Relaxed surfaces of SnP (I4mm)

Miller indices refer to the conventional cell with roughly a = 3.8 Å, c = 6.0 Å. A slab's termination, or an adsorbate's site, needn't be the most stable one. Unless it was free, the lattice is the bulk crystal's, which may come from another functional.

A (110) slab (3 P and 3 Sn atoms), relaxed in r2SCAN:
6
Lattice="4.0784 0 0 -0.4726 4.0509 0 0 0 19.7032" pbc="T T F"
P 1.471 2.321 7.147
Sn -0.464 4.044 7.22
P 3.745 0.297 9.852
Sn 1.801 2.027 9.852
Sn -0.464 4.044 12.483
P 1.471 2.321 12.557

A (110) slab with H added as an adsorbate (1 H, 6 P and 6 Sn atoms), relaxed in r2SCAN with the first 8 atoms held:
13
Lattice="3.6058 4.0509 0 -4.5509 4.0509 0 0 0 19.7032" pbc="T T F"
P -2.608 2.321 5.897
P 1.471 2.321 5.897
Sn -4.543 4.044 5.97
Sn -0.464 4.044 5.97
P -0.333 0.297 8.602
Sn -2.277 2.027 8.602
Sn 1.801 2.027 8.602
P -0.806 4.347 8.602
Sn -0.051 0.045 11.243
P -2.671 2.377 11.265
Sn -0.599 4.163 11.281
P 1.376 2.406 11.509
H 1.421 2.365 12.936

A (110) slab with CO added as an adsorbate (1 C, 1 O, 6 P and 6 Sn atoms), relaxed in r2SCAN with the first 8 atoms held:
14
Lattice="3.6058 4.0509 0 -4.5509 4.0509 0 0 0 19.7032" pbc="T T F"
P -2.608 2.321 5.897
P 1.471 2.321 5.897
Sn -4.543 4.044 5.97
Sn -0.464 4.044 5.97
P -0.333 0.297 8.602
Sn -2.277 2.027 8.602
Sn 1.801 2.027 8.602
P -0.806 4.347 8.602
Sn -0.458 4.035 11.249
P -2.594 2.316 11.268
P 1.486 2.308 11.28
Sn -4.539 4.045 11.257
C -0.763 4.949 14.444
O -0.957 6.002 14.8

A (110) slab with CO added as an adsorbate (1 C, 1 O, 6 P and 6 Sn atoms), relaxed in r2SCAN with the first 8 atoms held:
14
Lattice="3.6058 4.0509 0 -4.5509 4.0509 0 0 0 19.7032" pbc="T T F"
P -2.608 2.321 5.897
P 1.471 2.321 5.897
Sn -4.543 4.044 5.97
Sn -0.464 4.044 5.97
P -0.333 0.297 8.602
Sn -2.277 2.027 8.602
Sn 1.801 2.027 8.602
P -0.806 4.347 8.602
P 0.94 6.421 11.237
Sn 3.545 4.099 11.297
Sn -0.739 4.286 11.325
P 1.343 2.426 11.62
C 1.458 2.314 13.294
O 1.576 2.211 14.439
